Relaxed surfaces of ScBiCrO7 (P-3)

Miller indices refer to the conventional cell with roughly a = 5.5 Å, c = 10.6 Å. A slab's termination, or an adsorbate's site, needn't be the most stable one. Unless it was free, the lattice is the bulk crystal's, which may come from another functional.

A (0001) slab (2 Bi, 2 Cr, 14 O and 2 Sc atoms), relaxed in r2SCAN+rVV10:
20
Lattice="5.4371 0 0 -2.7186 4.7087 0 0 0 26.1425" pbc="T T F"
O 0 3.139 7.469
Cr 0 3.139 9.026
O -0.51 1.653 9.595
O 1.542 3.441 9.595
O -1.032 4.324 9.595
Sc 0 0 10.599
O 3.573 0.034 11.953
O 0.962 1.598 11.953
O 3.622 3.077 11.953
Bi 0 3.139 13.022
Bi 2.719 1.57 13.121
O -0.903 1.632 14.189
O 1.757 3.111 14.189
O -0.854 4.675 14.189
Sc 0 0 15.543
O 3.751 0.385 16.547
O 1.177 1.268 16.547
O 3.228 3.056 16.547
Cr 2.719 1.57 17.117
O 2.719 1.57 18.673

A (0001) slab (4 Bi, 4 Cr, 28 O and 4 Sc atoms), relaxed in r2SCAN+rVV10 with the first 22 atoms held:
40
Lattice="5.4371 0 0 -2.7186 4.7087 0 0 0 37.206" pbc="T T F"
Bi 0 3.139 13.018
Bi 2.719 1.57 13.125
O -0.902 1.634 14.189
O 1.755 3.111 14.189
O -0.853 4.673 14.189
Sc 0 0 15.537
O 3.768 0.412 16.55
O 1.191 1.24 16.55
O 3.197 3.058 16.55
Cr 2.719 1.57 17.128
O 0 3.139 18.514
O 2.719 1.57 18.692
Cr 0 3.139 20.078
O -0.478 1.651 20.656
O 1.528 3.469 20.656
O -1.05 4.297 20.656
Sc 0 0 21.669
O 3.572 0.036 23.017
O 0.964 1.598 23.017
O 3.62 3.075 23.017
Bi 0 3.139 24.081
Bi 2.719 1.57 24.188
O 0 3.139 7.472
Cr 0 3.139 9.028
O -0.51 1.654 9.598
O 1.541 3.44 9.598
O -1.031 4.324 9.598
Sc 0 0 10.601
O 3.574 0.036 11.954
O 0.963 1.596 11.954
O 3.619 3.077 11.954
O -0.901 1.632 25.252
O 1.756 3.113 25.252
O -0.855 4.673 25.252
Sc 0 0 26.605
O 3.75 0.385 27.608
O 1.177 1.269 27.608
O 3.229 3.055 27.608
Cr 2.719 1.57 28.178
O 2.719 1.57 29.734
